Relaxed point defects in AsMgICa (P3m1)

Each is one defect in a periodic cell, named by the atoms that it adds and removes. Nearby atoms may have rearranged, and its site needn't be the most stable one. Unless it was free, the lattice is the bulk crystal's, which may come from another functional.

Li in place of one Mg atom (As12Ca12I12LiMg11, charge +1), loosely relaxed in r2SCAN+rVV10:
48
Lattice="8.5404 0 -7.4665 -4.2702 7.3962 -7.4665 4.2702 7.3962 7.4665" pbc="T T T"
I 4.309 4.962 -11.218
I 6.397 8.693 -11.098
Ca 2.19 6.155 -9.191
Ca 6.388 6.24 -9.154
Ca 4.263 9.863 -9.141
As 6.297 3.758 -7.657
As 0.124 7.323 -7.598
As 4.299 7.426 -7.505
As 6.45 11.178 -7.502
Mg 0.056 4.913 -6.685
Mg 6.453 1.396 -6.621
Mg 8.438 4.788 -6.637
Mg 4.225 4.943 -6.622
Mg 2.152 8.585 -6.603
Mg 6.455 8.631 -6.598
Mg 4.268 12.349 -6.578
Mg 8.635 12.245 -6.524
Li -1.689 8.339 -6.247
I 6.402 1.259 -3.753
I -0.024 5.085 -3.833
I 10.545 8.564 -3.83
I 4.233 4.863 -3.713
I 8.54 4.911 -3.748
I 2.13 8.628 -3.72
I 6.364 8.601 -3.746
I 4.263 12.333 -3.737
I 0.014 12.356 -3.67
Ca -0.225 2.592 -2.067
Ca 4.21 2.343 -1.672
Ca 2.096 6.134 -1.748
Ca 6.41 6.116 -1.726
Ca 10.646 6.185 -1.733
Ca 0.004 9.838 -1.678
Ca 8.489 9.849 -1.728
Ca 4.272 9.85 -1.724
Ca 2.21 13.681 -1.666
As 6.378 3.673 -0.052
As 0.04 7.316 -0.051
As 4.244 7.295 -0.086
As 8.609 7.389 -0.083
As 6.406 11.037 -0.106
As 2.155 11.114 -0.106
As 0.3 0.602 -0.032
As 1.77 3.084 -0.029
Mg 2.141 8.617 0.803
Mg 6.437 8.584 0.822
Mg 4.411 4.931 0.99
I 6.353 8.643 3.641

Li in place of one Mg atom (As12Ca12I12LiMg11, charge +3), loosely relaxed in r2SCAN+rVV10:
48
Lattice="8.5404 0 -7.4665 -4.2702 7.3962 -7.4665 4.2702 7.3962 7.4665" pbc="T T T"
I 4.344 5.017 -11.268
I 6.438 8.729 -11.024
Ca 2.174 6.209 -9.266
Ca 6.399 6.27 -9.181
Ca 4.274 9.867 -9.153
As 6.443 3.74 -7.612
As 6.389 11.188 -7.586
As -0.08 7.432 -7.521
As 4.227 7.435 -7.511
Mg 4.269 12.393 -6.673
Mg 6.4 1.324 -6.617
Mg 0.047 4.869 -6.616
Mg 4.249 4.964 -6.642
Mg 2.115 8.72 -6.607
Mg 6.374 8.732 -6.632
Mg 8.52 12.28 -6.628
Mg 7.967 5.319 -6.359
Li -2.162 7.028 -5.624
I 6.459 1.282 -3.791
I 6.412 8.697 -3.797
I 2.115 8.819 -3.784
I 4.298 12.403 -3.821
I 8.6 4.908 -3.743
I 0.062 4.987 -3.719
I 4.194 4.95 -3.728
Ca 4.302 2.406 -1.861
Ca -0.026 2.424 -1.84
Ca 6.423 6.232 -1.817
Ca 10.665 6.225 -1.757
Ca 2.139 6.445 -1.829
Ca 8.547 9.919 -1.775
Ca 4.293 9.973 -1.782
Ca 2.149 13.588 -1.807
Ca -0.002 9.935 -1.674
As 6.353 3.742 -0.163
As 4.272 7.482 -0.155
As 6.423 11.169 -0.171
As 0.092 0.051 -0.071
As 0.037 7.468 -0.063
As 8.575 7.459 -0.138
As 2.156 11.176 -0.087
As 2.143 1.536 0.18
Mg 6.447 8.726 0.757
Mg 2.173 8.724 0.861
Mg 4.858 5.35 1.075
I 6.387 8.653 3.599
I 4.208 4.956 3.705
I 2.124 8.666 3.687

Li in place of one Mg atom (As12Ca12I12LiMg11, atomic moments summing to 0.5 μB), relaxed in r2SCAN+rVV10:
48
Lattice="8.5404 0 -7.4665 -4.2702 7.3962 -7.4665 4.2702 7.3962 7.4665" pbc="T T T"
Ca 2.123 6.148 -9.185
Ca 6.398 6.186 -9.188
Ca 4.267 9.838 -9.205
As 6.401 3.701 -7.566
As -0.017 7.379 -7.574
As 6.393 11.108 -7.554
As 4.251 7.402 -7.546
Mg 6.416 1.252 -6.621
Mg 0.005 4.938 -6.643
Mg 4.268 4.929 -6.634
Mg 8.552 4.933 -6.646
Mg 2.105 8.618 -6.629
Mg 6.403 8.633 -6.627
Li -2.053 8.678 -6.553
Mg 4.264 12.324 -6.625
Mg 8.559 12.328 -6.621
I 6.383 1.233 -3.761
I -0.016 4.935 -3.771
I 4.26 4.918 -3.764
I 8.519 4.924 -3.769
I 2.131 8.623 -3.765
I 6.399 8.627 -3.759
I 4.265 12.315 -3.766
I 8.535 12.321 -3.762
I -2.143 8.627 -3.747
Ca 10.648 6.146 -1.763
Ca 4.215 2.434 -1.702
Ca 0.011 2.47 -1.712
Ca 6.383 6.147 -1.729
Ca 2.11 6.159 -1.722
Ca -0.022 9.842 -1.731
Ca 4.261 9.856 -1.709
Ca 8.537 9.866 -1.717
Ca 2.139 13.565 -1.71
As 2.113 3.69 -0.109
As 6.39 3.686 -0.098
As -0.011 7.401 -0.081
As 4.268 7.378 -0.094
As 8.545 7.379 -0.101
As 2.126 11.087 -0.1
As 6.404 11.08 -0.095
Mg 4.243 4.911 0.834
Mg 2.132 8.627 0.828
Mg 6.407 8.624 0.825
I 4.264 4.931 3.705
I 2.136 8.633 3.703
I 6.389 8.614 3.684
As 4.248 7.383 7.372

Li in place of one Mg atom (As12Ca12I12LiMg11, charge +2, atomic moments summing to 0.5 μB), relaxed in r2SCAN+rVV10:
48
Lattice="8.5404 0 -7.4665 -4.2702 7.3962 -7.4665 4.2702 7.3962 7.4665" pbc="T T T"
I 4.331 4.966 -11.227
I 6.448 8.682 -11.02
Ca 2.212 6.19 -9.221
Ca 6.402 6.222 -9.152
Ca 4.303 9.878 -9.138
As 6.325 3.704 -7.649
As 0.092 7.356 -7.589
As 4.301 7.437 -7.51
As 6.476 11.171 -7.517
Mg 0.058 4.908 -6.656
Mg 6.329 1.325 -6.603
Mg 8.387 4.802 -6.618
Mg 4.254 4.971 -6.623
Mg 2.162 8.622 -6.612
Mg 6.468 8.635 -6.608
Mg 4.308 12.336 -6.617
Mg 8.627 12.371 -6.57
Li -1.801 7.827 -6.025
I 8.567 4.882 -3.786
I 0.03 5.048 -3.775
I 10.509 8.538 -3.842
I 6.356 8.637 -3.774
I 2.141 8.758 -3.757
I 4.288 12.397 -3.771
I 6.414 1.296 -3.745
I 4.212 4.871 -3.702
Ca -0.272 2.491 -2.065
Ca 6.428 6.156 -1.8
Ca 2.165 6.341 -1.83
Ca 8.476 9.866 -1.761
Ca 4.229 2.38 -1.666
Ca 10.646 6.194 -1.715
Ca 4.3 9.942 -1.742
Ca 2.2 13.636 -1.702
Ca 0.03 9.864 -1.642
As 0.089 0.294 -0.069
As 6.385 3.704 -0.088
As 0.086 7.291 -0.052
As 4.29 7.418 -0.134
As 8.544 7.392 -0.105
As 2.162 11.135 -0.085
As 6.431 11.112 -0.122
As 1.529 2.357 0.19
Mg 2.169 8.652 0.819
Mg 6.442 8.682 0.807
Mg 4.897 5.322 1.144
I 6.354 8.652 3.665
I 4.245 4.948 3.782

Li in place of one Mg atom (As24Ca24I24LiMg23, charge -1), relaxed in r2SCAN+rVV10:
96
Lattice="12.8106 7.3962 0 0 14.7924 0 0 0 14.933" pbc="T T T"
Mg 0.034 4.923 0.821
Mg 4.237 4.923 0.821
Mg 8.536 4.929 0.828
Mg 2.135 8.634 0.828
Mg 6.406 8.63 0.83
Mg 10.699 8.606 0.821
Mg 8.545 12.326 0.828
Mg 4.279 12.361 0.82
Mg 6.38 16.002 0.82
Mg 10.675 16.026 0.829
Mg 12.801 19.756 0.82
Li 2.128 16.017 0.856
I 2.136 1.232 3.722
I 0.002 4.937 3.711
I 4.273 4.936 3.712
I 8.543 4.933 3.708
I 2.135 8.627 3.709
I 6.405 8.632 3.709
I 10.672 8.63 3.712
I 4.275 12.326 3.71
I 8.54 12.329 3.709
I 6.408 16.027 3.711
I 10.678 16.024 3.709
I 12.809 19.72 3.711
Ca 0.026 2.451 5.747
Ca 2.137 13.587 5.748
Ca 4.248 17.243 5.747
Ca 2.138 6.158 5.766
Ca 6.404 6.161 5.765
Ca 10.682 6.166 5.766
Ca 0.003 9.865 5.765
Ca 4.27 9.866 5.766
Ca 8.546 9.861 5.766
Ca 6.403 13.562 5.766
Ca 10.681 13.556 5.765
Ca 8.538 17.256 5.764
As 2.136 3.701 7.396
As 6.402 3.696 7.378
As 0.001 7.398 7.388
As 4.27 7.398 7.388
As 8.54 7.395 7.388
As 12.808 7.395 7.397
As 2.135 11.099 7.379
As 6.407 11.095 7.389
As 10.68 11.092 7.378
As 4.274 14.791 7.397
As 8.542 14.792 7.387
As 10.674 18.49 7.387
Mg 2.135 1.233 8.316
Mg 4.272 4.928 8.313
Mg 8.535 4.928 8.306
Mg 2.135 8.635 8.307
Mg 6.405 8.629 8.309
Mg 10.676 8.631 8.313
Mg 0.002 12.327 8.313
Mg 4.267 12.327 8.313
Mg 8.545 12.324 8.307
Mg 12.809 12.325 8.313
Mg 6.404 16.028 8.313
Mg 10.675 16.025 8.309
I 2.134 1.233 11.169
I 4.278 4.922 11.171
I 8.535 4.929 11.17
I 2.135 8.631 11.171
I 6.405 8.634 11.174
I 10.679 8.64 11.171
I 0.009 12.327 11.171
I 4.259 12.326 11.171
I 8.54 12.327 11.171
I 12.805 12.321 11.171
I 6.399 16.038 11.172
I 10.678 16.024 11.175
Ca 2.138 6.154 13.235
Ca 6.398 6.156 13.24
Ca 10.684 6.168 13.234
Ca 0.005 9.873 13.24
Ca 4.27 9.873 13.241
Ca 8.553 9.859 13.241
Ca 6.398 13.565 13.235
Ca 10.686 13.551 13.241
Ca 8.531 17.254 13.24
Ca 0.044 2.442 13.289
Ca 4.23 2.442 13.289
Ca 2.137 13.606 13.287
As 2.136 3.715 14.835
As 12.798 7.388 14.835
As 4.283 14.785 14.834
As 6.403 3.697 14.864
As 4.273 7.407 14.855
As 8.532 7.394 14.854
As 2.136 11.098 14.864
As 6.413 11.089 14.856
As 10.679 11.094 14.864
As 8.55 14.791 14.854
As 12.809 14.803 14.855
As 10.669 18.484 14.853
